Relaxed surfaces of K2S3O6 (Pnma)

Miller indices refer to the conventional cell with roughly a = 9.8 Å, b = 5.8 Å, c = 13.6 Å. A slab's termination, or an adsorbate's site, needn't be the most stable one. Unless it was free, the lattice is the bulk crystal's, which may come from another functional.

A (011) slab (24 K, 72 O and 36 S atoms), relaxed in r2SCAN:
132
Lattice="9.8187 0 0 0 14.8368 0 0 0 31.5196" pbc="T T F"
O 8.449 3.079 8.335
K 7.975 5.757 8.258
O 6.279 10.497 8.335
K 6.753 13.176 8.258
O 8.12 0.669 8.642
O 6.608 8.087 8.642
S 5.816 2.042 9.11
S 8.912 9.46 9.11
S 7.915 2.013 9.175
S 6.813 9.431 9.175
O 5.712 4.929 9.303
O 9.016 12.347 9.303
O 0.59 5.62 9.527
O 4.319 13.038 9.527
K 1.279 2.887 9.698
K 3.63 10.306 9.698
O 3.763 3.633 10.031
O 1.146 11.052 10.031
S 5.202 3.82 10.097
S 9.526 11.239 10.097
O 1.518 0.201 10.269
O 3.391 7.619 10.269
O 8.347 2.145 10.566
O 6.381 9.563 10.566
S 0.193 5.743 10.925
S 4.716 13.162 10.925
O 8.562 5.884 11.084
O 6.166 13.302 11.084
K 6.048 6.849 11.314
K 8.68 14.267 11.314
O 5.721 3.822 11.458
O 9.007 11.24 11.458
S 4.114 0.212 11.648
S 2.018 0.254 11.632
S 0.796 7.63 11.648
S 2.891 7.672 11.632
O 0.769 4.711 11.775
O 4.14 12.129 11.775
O 1.857 1.573 12.254
O 3.053 8.991 12.254
O 3.4 6.588 12.47
O 1.51 14.006 12.47
K 8.032 3.556 13.043
K 6.696 10.974 13.043
K 3.226 3.886 13.185
K 1.683 11.305 13.185
O 8.415 0.897 13.701
O 6.313 8.315 13.701
O 6.56 5.911 14.015
O 8.168 13.329 14.015
O 5.703 2.703 14.508
O 9.025 10.121 14.508
S 6.769 7.245 14.583
S 7.959 14.663 14.583
S 8.854 7.208 14.656
S 5.874 14.626 14.656
O 0.929 3.399 14.754
O 3.981 10.817 14.754
K 1.35 0.601 14.92
K 3.559 8.019 14.92
O 3.821 1.464 15.443
S 5.265 1.666 15.434
O 1.089 8.882 15.443
S 9.463 9.085 15.434
O 3.574 5.25 15.581
O 1.335 12.669 15.581
O 6.244 7.377 15.938
O 8.484 14.795 15.938
S 0.356 3.543 16.086
O 8.73 3.745 16.077
S 4.554 10.961 16.086
O 5.998 11.163 16.077
K 6.26 4.608 16.6
K 8.468 12.027 16.6
O 5.838 1.81 16.765
O 8.89 9.228 16.765
S 0.965 5.42 16.864
S 3.05 5.382 16.936
S 1.86 12.801 16.936
S 3.945 12.838 16.864
O 0.794 2.506 17.012
O 4.116 9.924 17.012
O 3.258 6.716 17.504
O 1.651 14.135 17.504
O 3.505 4.312 17.819
O 1.404 11.731 17.819
K 8.136 1.322 18.334
K 6.592 8.741 18.334
K 3.123 1.653 18.477
K 1.787 9.071 18.477
O 6.419 6.04 19.05
O 8.309 13.458 19.05
O 6.766 3.636 19.266
O 7.962 11.055 19.266
O 5.679 0.498 19.744
O 9.049 7.916 19.744
S 6.928 4.955 19.888
S 9.023 4.997 19.871
S 5.705 12.415 19.871
S 7.8 12.374 19.888
O 0.812 1.387 20.061
O 4.097 8.805 20.061
K 3.77 5.778 20.205
K 1.139 13.197 20.205
O 1.257 6.744 20.436
O 3.652 14.162 20.436
S 9.625 6.884 20.595
S 5.103 14.302 20.595
O 3.437 3.064 20.954
O 1.472 10.483 20.954
O 6.428 5.008 21.25
O 8.3 12.427 21.25
S 0.293 1.389 21.423
S 4.616 8.807 21.423
O 8.672 1.575 21.489
O 6.056 8.994 21.489
K 6.189 2.322 21.822
K 8.539 9.74 21.822
O 9.228 7.008 21.993
O 5.5 14.426 21.993
O 0.803 0.28 22.217
O 4.106 7.698 22.217
S 3.005 3.196 22.345
S 1.904 10.614 22.345
S 0.906 3.167 22.41
S 4.003 10.585 22.41
O 3.211 4.54 22.878
O 1.698 11.958 22.878
O 3.54 2.13 23.185
O 1.369 9.548 23.185
K 1.844 6.87 23.261
K 3.066 14.288 23.261

A (101) slab (16 K, 48 O and 24 S atoms), relaxed in r2SCAN:
88
Lattice="5.7255 0 0 0 16.845 0 0 0 32.5167" pbc="T T F"
K 1.431 14.911 8.245
O 3.076 12.928 8.66
O 5.513 12.928 8.66
O 4.294 4.071 8.871
K 1.431 4.507 9.29
S 4.294 12.607 9.395
O 4.294 11.256 9.948
O 3.075 15.969 9.91
O 5.513 15.969 9.91
S 4.294 3.136 9.997
O 1.431 6.971 10.037
K 1.431 10.948 10.046
O 3.067 2.364 10.098
O 5.521 2.364 10.098
S 4.294 15.734 10.666
S 1.431 7.907 11.152
S 4.294 13.668 11.21
O 0.222 8.706 11.259
O 2.641 8.706 11.259
S 4.294 4.565 11.564
K 1.431 0.931 11.715
O 4.294 16.354 11.982
O 1.431 11.511 12.641
S 1.431 6.496 12.742
K 4.294 10.042 13.001
S 1.431 14.201 13.237
O 3.078 2.6 13.357
O 5.51 2.6 13.357
S 4.294 3.406 13.35
S 1.431 12.196 13.927
O 1.431 16.698 14.303
O 4.294 4.462 14.355
K 4.294 0.276 14.517
S 1.431 7.626 14.494
O 0.219 8.437 14.551
O 2.643 8.437 14.551
O 0.216 11.989 14.702
O 2.647 11.989 14.702
S 1.431 15.385 14.953
O 1.431 6.528 15.464
K 1.431 3.683 15.719
O 0.218 15.136 15.723
O 2.645 15.136 15.723
K 4.294 6.636 15.923
K 1.431 10.209 16.594
O 3.08 1.709 16.794
O 5.508 1.709 16.794
K 4.294 13.162 16.798
O 4.294 10.317 17.053
S 4.294 1.46 17.564
O 3.078 4.856 17.815
O 5.51 4.856 17.815
O 3.082 8.408 17.966
O 5.506 8.408 17.966
S 4.294 9.219 18.023
K 1.431 16.569 18
O 4.294 0.147 18.214
O 1.431 12.383 18.161
S 4.294 4.649 18.59
S 1.431 13.439 19.167
O 0.216 14.245 19.16
O 2.647 14.245 19.16
S 4.294 2.644 19.28
K 1.431 6.803 19.516
S 4.294 10.349 19.775
O 4.294 5.334 19.876
O 1.431 0.491 20.535
K 4.294 15.914 20.802
S 1.431 12.28 20.953
S 1.431 3.177 21.307
O 3.085 8.139 21.258
O 5.504 8.139 21.258
S 4.294 8.938 21.364
S 1.431 1.111 21.851
O 0.204 14.481 22.419
O 2.659 14.481 22.419
K 4.294 5.897 22.47
O 4.294 9.874 22.479
S 1.431 13.709 22.52
O 0.213 0.876 22.606
O 2.65 0.876 22.606
O 1.431 5.589 22.569
S 1.431 4.238 23.122
K 4.294 12.338 23.226
O 1.431 12.774 23.646
O 0.213 3.917 23.857
O 2.65 3.917 23.857
K 4.294 1.934 24.272

A (100) slab (16 K, 48 O and 24 S atoms), relaxed in r2SCAN:
88
Lattice="5.7255 0 0 0 13.6875 0 0 0 37.4785" pbc="T T F"
O 1.431 11.214 7.831
S 1.431 11.124 9.263
S 1.431 13.245 9.706
O 0.227 10.576 9.872
O 2.636 10.576 9.872
K 1.431 8.03 10.107
O 3.074 5.628 10.343
O 5.514 5.628 10.343
O 4.294 7.734 10.489
S 4.294 6.301 10.764
K 1.431 3.687 11.012
S 1.431 13.368 11.771
O 1.431 1.146 11.944
K 4.294 10.48 11.971
O 0.221 12.756 12.321
O 2.642 12.756 12.321
K 4.294 1.219 12.639
O 1.431 8.992 12.635
S 4.294 6.425 12.873
O 3.085 3.776 13.101
O 5.503 3.776 13.101
S 4.294 4.441 13.584
S 1.431 9.224 14.072
O 0.217 9.86 14.567
O 2.646 9.86 14.567
S 1.431 7.203 14.725
O 4.294 4.663 15.022
K 1.431 12.422 15
O 3.082 1.055 15.284
O 5.506 1.055 15.284
O 4.294 12.645 15.547
K 1.431 3.257 15.683
S 4.294 0.405 15.775
S 1.431 7.238 16.806
K 4.294 10.093 16.914
O 1.431 5.791 17.039
O 0.218 7.889 17.291
O 2.644 7.889 17.291
K 4.294 5.598 17.504
O 1.431 11.483 17.544
S 4.294 0.382 17.856
O 3.079 3.038 17.99
O 5.51 3.038 17.99
S 4.294 2.408 18.491
S 1.431 11.279 18.988
O 0.216 10.65 19.489
O 2.647 10.65 19.489
S 1.431 13.306 19.622
O 4.294 2.204 19.935
K 1.431 8.089 19.975
O 3.081 5.798 20.187
O 5.507 5.798 20.187
O 4.294 7.897 20.44
K 1.431 3.595 20.565
S 4.294 6.449 20.673
S 1.431 13.283 21.704
K 4.294 10.43 21.795
O 1.431 1.042 21.931
O 0.219 12.633 22.195
O 2.644 12.633 22.195
K 4.294 1.266 22.479
O 1.431 9.024 22.457
S 4.294 6.484 22.754
O 3.08 3.827 22.911
O 5.509 3.827 22.911
S 4.294 4.464 23.407
S 1.431 9.247 23.895
O 0.222 9.912 24.378
O 2.64 9.912 24.378
S 1.431 7.263 24.606
O 4.294 4.696 24.844
K 1.431 12.468 24.839
O 3.084 0.932 25.157
O 5.505 0.932 25.157
K 1.431 3.208 25.508
O 4.294 12.541 25.534
S 4.294 0.319 25.707
K 4.294 10 26.466
S 1.431 7.386 26.714
O 1.431 5.953 26.99
O 0.212 8.059 27.135
O 2.651 8.059 27.135
K 4.294 5.658 27.372
O 3.089 3.111 27.607
O 5.499 3.111 27.607
S 4.294 0.443 27.772
S 4.294 2.564 28.216
O 4.294 2.473 29.647

A (012) slab (24 K, 72 O and 36 S atoms), relaxed in r2SCAN with the first 64 atoms held:
132
Lattice="9.8187 0 0 0 17.8459 0 0 0 30.1414" pbc="T T F"
K 6.207 7.053 12.079
O 1.141 11.574 12.129
S 9.511 11.714 12.246
O 4.096 13.521 12.171
O 8.105 16.132 12.21
O 6.328 9.874 12.289
O 8.4 0.671 12.623
S 0.912 7.689 12.611
S 2.998 7.686 12.609
K 8.085 3.43 12.781
K 3.176 3.656 12.969
O 3.491 6.415 13.127
S 5.821 17.243 13.139
S 7.907 17.246 13.141
O 3.196 8.799 13.54
S 4.602 13.218 13.504
O 1.418 15.058 13.461
O 9.005 11.411 13.579
O 6.05 13.358 13.621
K 1.298 0.033 13.671
O 5.723 2.212 13.908
O 4.096 11.96 14.037
O 3.769 0.814 14.325
K 8.521 14.139 14.275
S 5.217 0.954 14.442
O 0.813 2.761 14.367
O 6.623 5.373 14.406
O 8.4 16.96 14.484
O 6.328 7.757 14.819
S 1.912 14.772 14.804
S 3.998 14.775 14.807
K 6.643 10.516 14.976
K 1.734 10.742 15.165
S 6.821 6.486 15.337
S 8.907 6.483 15.335
O 1.418 13.501 15.323
S 0.307 2.458 15.7
O 3.491 4.298 15.657
O 1.713 15.885 15.736
O 5.723 0.651 15.774
O 8.678 2.598 15.817
K 3.612 7.119 15.867
O 9.005 9.298 16.104
O 0.813 1.2 16.233
K 6.207 3.379 16.47
O 1.141 7.9 16.52
S 9.511 8.04 16.637
O 4.096 9.847 16.563
O 8.105 12.459 16.601
O 6.328 6.2 16.68
S 0.912 4.015 17.002
S 2.998 4.012 17
O 8.4 14.843 17.014
K 8.085 17.602 17.172
K 3.176 17.828 17.361
O 3.491 2.741 17.519
S 5.821 13.569 17.531
S 7.907 13.572 17.533
O 3.196 5.125 17.931
S 4.602 9.544 17.895
O 1.418 11.384 17.853
O 9.005 7.737 17.97
O 6.05 9.684 18.012
K 1.298 14.205 18.062
O 8.302 2.089 7.829
O 4.197 16.821 7.82
O 8.44 4.499 8.229
S 5.9 3.085 8.705
S 8.003 3.196 8.717
K 7.96 6.988 8.815
O 1.396 0.916 9.084
S 4.597 16.565 9.171
K 1.381 3.691 9.283
O 6.041 16.638 9.445
O 5.733 5.831 9.622
K 8.412 0.146 9.773
O 4.013 15.367 9.78
O 3.821 4.342 10.013
O 0.656 6.437 9.969
O 6.602 9.092 10.002
O 8.452 2.954 10.094
S 5.261 4.537 10.103
S 3.996 0.394 10.382
S 1.911 0.552 10.393
O 6.261 11.476 10.474
S 6.782 10.198 10.935
S 8.89 10.218 10.899
K 6.459 14.238 10.853
K 1.801 14.515 10.946
O 1.331 17.142 10.888
S 0.277 6.115 11.335
O 3.489 7.989 11.276
O 1.8 1.639 11.376
O 5.792 4.217 11.425
K 3.616 10.704 11.545
O 8.654 6.222 11.566
O 9.022 12.992 11.73
O 0.857 4.878 11.831
O 5.766 16.38 18.31
O 4.112 8.266 18.412
K 8.525 10.554 18.596
O 3.745 15.036 18.575
O 0.882 17.041 18.716
O 6.71 1.773 18.766
S 5.187 15.143 18.806
O 8.399 13.269 18.866
K 6.71 6.743 19.195
S 3.981 11.04 19.242
S 1.872 11.06 19.207
O 6.24 4.116 19.254
K 1.549 7.02 19.289
S 6.82 2.86 19.748
O 1.352 9.782 19.668
S 8.905 3.018 19.76
O 3.542 0.458 20.048
S 0.351 16.721 20.038
O 1.692 12.166 20.139
O 8.73 16.916 20.128
O 5.565 14.821 20.172
K 3.503 3.266 20.369
O 8.922 5.891 20.361
O 0.824 15.427 20.519
O 1.131 4.62 20.696
K 6.29 17.567 20.858
S 9.507 4.693 20.971
O 6.305 2.496 21.057
K 3.051 14.27 21.327
S 3.094 0.216 21.425
S 0.991 0.327 21.436
O 3.531 16.759 21.912
O 3.393 1.323 22.313
O 9.107 4.437 22.322
